Relaxed point defects in Sc5Zr3N8 (R-3m)

Each is one defect in a periodic cell, named by the atoms that it adds and removes. Nearby atoms may have rearranged, and its site needn't be the most stable one. Unless it was free, the lattice is the bulk crystal's, which may come from another functional.

O in place of one N atom (N47OSc30Zr18), relaxed in r2SCAN:
96
Lattice="-9.6102 5.5485 0 -12.8136 7.3979 -10.4587 -22.4238 1.8495 5.2293" pbc="T T T"
Zr -17.617 10.172 -10.457
N -19.217 9.251 -9.155
N -24.026 12.02 -9.157
Sc -9.605 5.545 -7.838
Sc -24.023 8.328 -7.844
Sc -20.818 8.325 -7.845
Sc -17.615 8.328 -7.842
Sc -25.618 11.099 -7.842
Sc -22.418 11.101 -7.845
N -19.225 7.389 -6.535
N -16.014 7.396 -6.53
O -30.426 10.172 -6.541
N -27.239 10.177 -6.53
N -24.026 10.176 -6.531
N -20.816 10.178 -6.531
N -35.235 12.948 -6.537
N -32.023 12.932 -6.528
Zr -20.82 6.526 -5.193
Zr -17.615 6.476 -5.228
Zr -14.412 6.479 -5.227
Zr -32.076 9.223 -5.193
Sc -28.799 9.232 -5.206
Zr -25.62 9.251 -5.23
Sc -22.427 9.258 -5.232
Zr -19.21 9.255 -5.232
Zr -36.836 12.018 -5.23
Zr -33.637 12.025 -5.228
N -16.013 5.55 -3.922
N -12.81 5.554 -3.928
N -33.62 8.331 -3.932
N -30.435 8.332 -3.939
N -27.231 8.327 -3.932
N -24.026 8.323 -3.926
N -20.819 8.309 -3.932
N -17.618 8.323 -3.926
N -38.438 11.097 -3.922
N -35.235 11.102 -3.926
N -32.026 11.095 -3.93
N -28.838 11.099 -3.94
Sc -17.615 4.626 -2.61
Sc -14.415 4.625 -2.614
Sc -11.21 4.622 -2.615
Sc -28.828 7.397 -2.61
Sc -25.629 7.402 -2.617
Sc -22.429 7.398 -2.606
Sc -19.212 7.4 -2.608
Sc -16.017 7.396 -2.613
Sc -12.808 7.394 -2.612
Sc -36.837 10.176 -2.615
Sc -33.636 10.181 -2.607
Sc -30.429 10.173 -2.61
N -16.014 3.697 -1.301
N -12.811 3.7 -1.307
N -9.61 3.695 -1.302
N -30.43 6.477 -1.303
N -27.223 6.476 -1.301
N -24.026 6.476 -1.302
N -20.817 6.477 -1.3
N -17.619 6.473 -1.303
N -14.41 6.476 -1.301
N -35.235 9.249 -1.307
N -32.032 9.246 -1.3
N -28.829 9.249 -1.31
Zr -11.208 2.772 0.001
Zr -8.007 2.766 -0.003
Sc -28.83 5.549 -0.003
Sc -22.417 5.548 0.005
Zr -12.814 5.547 0.002
Zr -25.62 5.552 -0.003
Zr -19.216 5.551 -0.003
Sc -16.015 5.552 -0.003
Sc -9.618 5.55 -0.003
Zr -33.629 8.325 0.001
Zr -30.43 8.322 -0.003
Zr -27.228 8.325 -0.002
Zr -24.023 8.319 -0.004
N -12.81 1.856 1.302
N -9.608 1.851 1.311
N -27.224 4.63 1.309
N -24.027 4.622 1.302
N -20.811 4.62 1.311
N -17.618 4.613 1.318
N -14.416 4.62 1.309
N -32.032 7.399 1.31
N -28.819 7.407 1.317
N -25.631 7.403 1.322
Sc -22.425 3.699 2.615
Sc -19.246 3.717 2.592
Sc -15.981 3.719 2.587
Sc -27.226 6.436 2.588
Sc -30.43 6.473 2.614
Sc -24.022 6.474 2.616
N -24.026 2.777 3.928
N -20.802 2.776 3.93
N -28.822 5.562 3.923
N -25.634 5.56 3.928

One interstitial H atom (HN32Sc20Zr12), relaxed in r2SCAN with the lattice free:
65
Lattice="6.4125 3.7023 -5.2376 6.4125 -3.7023 5.2376 0 -7.4046 -5.2376" pbc="T T T"
Sc 3.214 -5.557 -7.843
Sc 4.809 -2.772 -7.846
N 6.419 -3.707 -6.53
N 9.626 -3.714 -6.515
N 4.822 -0.915 -6.537
N 8.016 -0.925 -6.515
N 6.411 1.836 -6.537
H 3.214 -5.557 -5.878
Zr 3.214 -7.367 -5.238
Zr 1.646 -4.652 -5.238
Zr 4.781 -4.652 -5.238
Zr 8.015 -4.636 -5.233
Sc 3.214 -1.853 -5.241
Zr 6.412 -1.86 -5.233
Sc 9.626 -1.855 -5.221
Zr 4.816 0.923 -5.231
N 0.01 -5.543 -3.931
N 6.418 -5.543 -3.931
N 9.626 -5.541 -3.93
N 1.6 -2.79 -3.931
N 4.828 -2.79 -3.931
N 8.018 -2.783 -3.93
N 3.214 0.008 -3.931
N 6.434 -0.012 -3.93
N 4.807 2.767 -3.931
N 3.214 -5.557 -3.768
Sc 3.214 -9.256 -2.614
Sc 1.619 -6.478 -2.611
Sc 4.809 -6.478 -2.611
Sc 8.031 -6.474 -2.608
Sc 0.011 -3.708 -2.614
Sc 3.214 -3.716 -2.611
Sc 6.417 -3.708 -2.614
Sc 9.626 -3.698 -2.615
Sc 1.599 -0.927 -2.608
Sc 4.829 -0.927 -2.608
Sc 8.03 -0.933 -2.615
Sc 11.223 -0.933 -2.615
Sc 6.424 1.836 -2.608
N 6.421 -7.409 -1.292
N 9.626 -7.287 -1.349
N 4.824 -4.628 -1.277
N 8.018 -4.618 -1.3
N 3.214 -1.854 -1.292
N 6.43 -1.866 -1.3
N 9.626 -1.855 -1.307
N 4.922 0.861 -1.349
N 8.038 0.919 -1.3
N 11.215 0.919 -1.3
Zr 4.826 -8.339 0.005
Zr 6.428 -5.562 0.005
Zr 1.611 -2.771 0.005
Zr 4.817 -2.771 0.005
Zr 8.025 -2.78 0.006
Sc 0.006 -0.005 -0.004
Sc 6.422 -0.005 -0.004
Zr 9.626 -0.006 0.006
N 4.822 -6.486 1.308
N 3.214 -3.7 1.308
N 6.406 -3.714 1.308
N 1.625 -0.934 1.306
N 4.803 -0.934 1.306
N 8.034 -0.935 1.307
Sc 6.417 -1.866 2.629
N 7.918 -2.841 3.888

One interstitial F atom (FN32Sc20Zr12), relaxed in r2SCAN with the lattice free:
65
Lattice="6.4412 3.7188 -5.255 6.4412 -3.7188 5.255 0 -7.4377 -5.255" pbc="T T T"
N 4.833 -4.648 -9.191
Sc 3.222 -5.578 -7.867
Sc 6.435 -5.568 -7.886
Sc 4.837 -2.8 -7.886
N 3.222 -3.722 -6.572
N 6.431 -3.725 -6.585
Zr 3.222 -7.413 -5.268
Zr 1.633 -4.661 -5.268
Zr 4.81 -4.661 -5.268
Zr 8.025 -4.653 -5.262
Zr 6.425 -1.881 -5.262
Sc 0.009 -7.433 -5.25
Sc 6.434 -7.433 -5.25
Zr 9.663 -7.444 -5.235
Sc 3.222 -1.869 -5.25
Zr 4.827 0.933 -5.235
N 1.607 -8.348 -3.958
N 4.836 -8.348 -3.958
N 0.016 -5.592 -3.958
N 6.427 -5.592 -3.958
N 7.823 -2.921 -4.028
N 1.63 -2.795 -3.958
N 4.813 -2.795 -3.958
N 8.052 -8.367 -3.936
N 3.222 -5.578 -3.939
N 9.663 -5.567 -3.937
N 3.222 -0.001 -3.936
N 6.452 -0.005 -3.937
F 9.663 -1.859 -3.312
Sc 3.222 -9.274 -2.646
Sc 6.449 -9.287 -2.631
Sc 1.605 -6.511 -2.65
Sc 4.838 -6.511 -2.65
Sc 8.047 -6.519 -2.631
Sc 9.663 -3.785 -2.6
Sc 0.021 -3.73 -2.646
Sc 3.222 -3.712 -2.65
Sc 6.422 -3.73 -2.646
Sc 1.623 -0.928 -2.631
Sc 4.82 -0.928 -2.631
Sc 7.995 -0.897 -2.6
N 3.222 -7.429 -1.308
N 6.453 -7.444 -1.33
N 1.619 -4.653 -1.308
N 4.824 -4.653 -1.308
N 8.064 -4.645 -1.315
N 11.262 -4.645 -1.315
N 6.451 -1.852 -1.315
N 12.874 -1.852 -1.315
N 3.222 -1.847 -1.33
N 1.614 0.931 -1.317
N 4.829 0.931 -1.317
N 8.05 0.918 -1.315
N 11.275 0.918 -1.315
N 9.663 -1.859 -1.069
Sc 3.222 -5.578 -0.089
Zr 4.86 -8.372 -0.007
Zr 6.46 -5.6 -0.007
Zr 1.621 -2.763 -0.007
Zr 4.822 -2.763 -0.007
Zr 8.058 -2.786 0.02
N 5.061 -6.64 1.227
N 3.222 -3.454 1.227
N 6.433 -3.724 1.318
Sc 4.889 -4.615 2.655

One interstitial C atom (CN32Sc20Zr12), relaxed in r2SCAN with the lattice free:
65
Lattice="6.5242 3.7668 -5.3256 6.4004 -3.695 5.2246 -0.0002 -7.3904 -5.2246" pbc="T T T"
C 5.354 -4.312 -9.568
N 4.447 -4.836 -8.825
Sc 4.915 -2.734 -7.95
N 6.493 -3.655 -6.625
N 4.914 -0.865 -6.619
N 3.224 -3.657 -6.522
Zr 4.868 -4.593 -5.288
Zr 8.113 -4.576 -5.32
Zr 6.505 -1.792 -5.32
Zr 4.91 1.017 -5.289
Zr 1.638 -4.572 -5.238
N 3.254 -5.525 -3.96
N 6.484 -5.5 -4.002
N 9.717 -5.501 -4.011
N 4.891 -2.74 -4.002
N 8.1 -2.727 -4.017
N 6.507 0.06 -4.011
Sc 8.059 -6.435 -2.671
Sc 6.482 -3.661 -2.693
Sc 9.711 -3.644 -2.702
Sc 1.64 -0.966 -2.69
Sc 4.868 -0.909 -2.671
Sc 8.111 -0.873 -2.702
Sc 6.502 1.908 -2.726
Sc 1.62 -6.468 -2.637
Sc 4.843 -6.44 -2.649
Sc 3.256 -3.691 -2.649
N 6.431 -7.373 -1.351
N 4.841 -4.609 -1.355
N 8.067 -4.586 -1.377
N 0.067 -1.881 -1.403
N 3.243 -1.849 -1.351
N 6.473 -1.826 -1.377
N 9.702 -1.802 -1.385
N 8.12 0.974 -1.395
N 3.203 -7.4 -1.311
N 1.605 -4.631 -1.311
N 1.653 0.941 -1.333
N 4.857 0.906 -1.297
Zr 6.427 -5.522 -0.06
Sc 9.68 -5.505 -0.074
Zr 4.843 -2.779 -0.06
Zr 8.049 -2.757 -0.074
Sc 6.484 0.03 -0.074
Zr 9.747 0.029 -0.064
Zr 4.82 -8.303 -0.03
Sc 3.203 -5.554 -0.016
Zr 1.631 -2.779 -0.03
Zr 3.272 -0.01 -0.014
N 6.442 -3.684 1.249
N 9.626 -3.727 1.23
N 7.997 -0.905 1.23
N 6.467 -9.146 1.265
N 4.811 -6.47 1.273
N 8.044 -6.455 1.25
N 3.214 -3.704 1.273
N 1.725 -0.932 1.265
N 4.843 -0.911 1.25
Sc 6.396 -1.812 2.534
Sc 6.405 -7.394 2.6
Sc 4.819 -4.621 2.566
Sc 3.211 -1.862 2.6
Sc 9.478 -1.932 2.644
N 4.817 -2.717 3.822
Sc 6.539 -3.628 5.034

One interstitial O atom (N32OSc20Zr12), relaxed in r2SCAN with the lattice free:
65
Lattice="6.4402 3.7203 -5.2593 6.4409 -3.7187 5.2613 -0.0017 -7.4375 -5.2593" pbc="T T T"
Sc 6.462 -5.565 -7.894
N 1.622 -6.497 -6.575
N 8.049 -6.492 -6.578
N 3.217 -3.734 -6.575
N 6.442 -3.728 -6.581
N 9.655 -3.72 -6.573
N 4.839 -0.911 -6.57
N 6.43 1.845 -6.57
N 4.834 -6.51 -6.242
Zr 9.676 -7.419 -5.264
Zr 8.054 -4.645 -5.257
Zr 6.457 -1.859 -5.27
Zr 4.835 0.928 -5.256
Zr 3.226 -7.43 -5.234
Sc 6.437 -7.435 -5.23
Zr 4.827 -4.657 -5.234
N 11.276 -8.085 -4.068
N 6.681 -0.137 -4.052
N 9.651 -5.553 -3.955
N 4.84 -2.786 -3.952
N 8.064 -2.811 -3.961
N 3.207 -5.57 -3.927
N 6.454 -5.562 -3.928
O 4.827 0.933 -3.239
Sc 11.27 -6.484 -2.656
Sc 9.641 -9.285 -2.631
Sc 1.611 -6.499 -2.635
Sc 4.83 -6.507 -2.608
Sc 8.044 -6.498 -2.632
Sc 3.213 -3.724 -2.635
Sc 6.446 -3.724 -2.633
Sc 9.658 -3.721 -2.639
Sc 4.831 -0.954 -2.635
Sc 8.074 -0.942 -2.65
N 4.823 -10.203 -1.337
N 6.444 -7.439 -1.323
N 1.617 -4.652 -1.332
N 8.027 -4.653 -1.337
N 4.831 -4.642 -1.313
N 3.231 -1.856 -1.322
N 6.428 -1.865 -1.318
N 9.674 -1.865 -1.308
Sc 6.431 -11.136 -0.012
Zr 8.041 -8.361 0
Zr 4.831 -8.343 -0.016
Sc 3.238 -5.588 -0.014
Zr 6.42 -5.59 -0.016
Sc 9.639 -5.58 -0.012
Zr 1.62 -2.803 -0.011
Zr 4.831 -2.793 0.002
Zr 8.044 -2.811 -0.004
N 9.421 -3.863 1.192
N 6.448 -9.262 1.3
N 4.832 -6.508 1.307
N 8.024 -6.531 1.3
N 3.247 -3.718 1.298
N 6.416 -3.722 1.304
N 1.614 -0.94 1.307
N 4.825 -0.949 1.332
N 8.062 -0.934 1.305
Sc 6.442 -7.438 2.619
Sc 8.031 -4.659 2.604
Sc 4.832 -4.644 2.621
Sc 3.23 -1.861 2.627
Sc 6.431 -1.858 2.628

One interstitial Fe atom (FeN32Sc20Zr12, net moment 1.1 μB), relaxed in r2SCAN with the lattice free:
65
Lattice="6.4658 3.733 -5.2191 6.4743 -3.6854 5.2632 -0.0455 -7.4496 -5.2632" pbc="T T T"
Sc 6.48 -3.693 -10.353
N 8.072 -4.649 -9.132
N 6.448 -1.837 -9.132
Sc 3.215 -5.578 -7.839
Sc 6.424 -5.579 -7.831
Sc 4.818 -2.798 -7.831
Sc 8.051 -2.786 -7.837
Sc 6.446 0.009 -7.838
N 1.668 -6.471 -6.508
N 4.819 -6.507 -6.528
N 3.213 -3.725 -6.528
N 6.432 -3.721 -6.534
N 9.658 -3.723 -6.53
N 4.819 -0.927 -6.529
N 8.043 -0.926 -6.53
Sc 9.61 -1.886 -5.31
Zr 3.216 -7.426 -5.223
Sc 6.428 -7.424 -5.224
Zr 1.616 -4.653 -5.223
Zr 8.036 -4.653 -5.224
Zr 4.827 -4.647 -5.221
Zr 11.291 -4.649 -5.216
Sc 3.223 -1.872 -5.224
Zr 6.427 -1.866 -5.224
Zr 4.845 0.949 -5.223
Zr 8.058 0.952 -5.216
N 11.259 -2.874 -3.968
N 9.579 0.037 -3.968
N 4.821 -8.368 -3.917
N 8.072 -8.335 -3.924
N 3.215 -5.578 -3.912
N 6.437 -5.573 -3.913
N 9.66 -5.588 -3.908
N 1.602 -2.792 -3.917
N 4.83 -2.79 -3.913
N 8.027 -2.8 -3.915
N 3.256 0.007 -3.924
N 6.428 0.008 -3.908
N 4.857 2.794 -3.905
Sc 10.732 -1.238 -2.81
Sc 6.489 -9.166 -2.604
Sc 4.826 -6.491 -2.607
Sc 8.059 -6.496 -2.591
Sc 9.602 -3.813 -2.584
Sc 3.229 -3.726 -2.607
Sc 6.428 -3.723 -2.591
Sc 1.745 -0.948 -2.604
Sc 4.843 -0.924 -2.591
Sc 7.937 -0.929 -2.584
Sc 9.715 1.876 -2.575
N 6.452 -7.395 -1.272
N 4.828 -4.647 -1.273
N 8.039 -4.649 -1.26
N 3.26 -1.867 -1.272
N 6.432 -1.865 -1.26
N 8.091 0.935 -1.266
N 4.857 -10.129 -1.244
N 0.095 -1.881 -1.244
N 9.568 -1.91 -1.233
Zr 9.728 0.019 0.04
Zr 6.451 -5.565 0.051
Zr 4.845 -2.782 0.051
Zr 8.066 -2.777 0.061
N 6.542 -3.657 1.352
Fe 5.861 -4.051 3.09
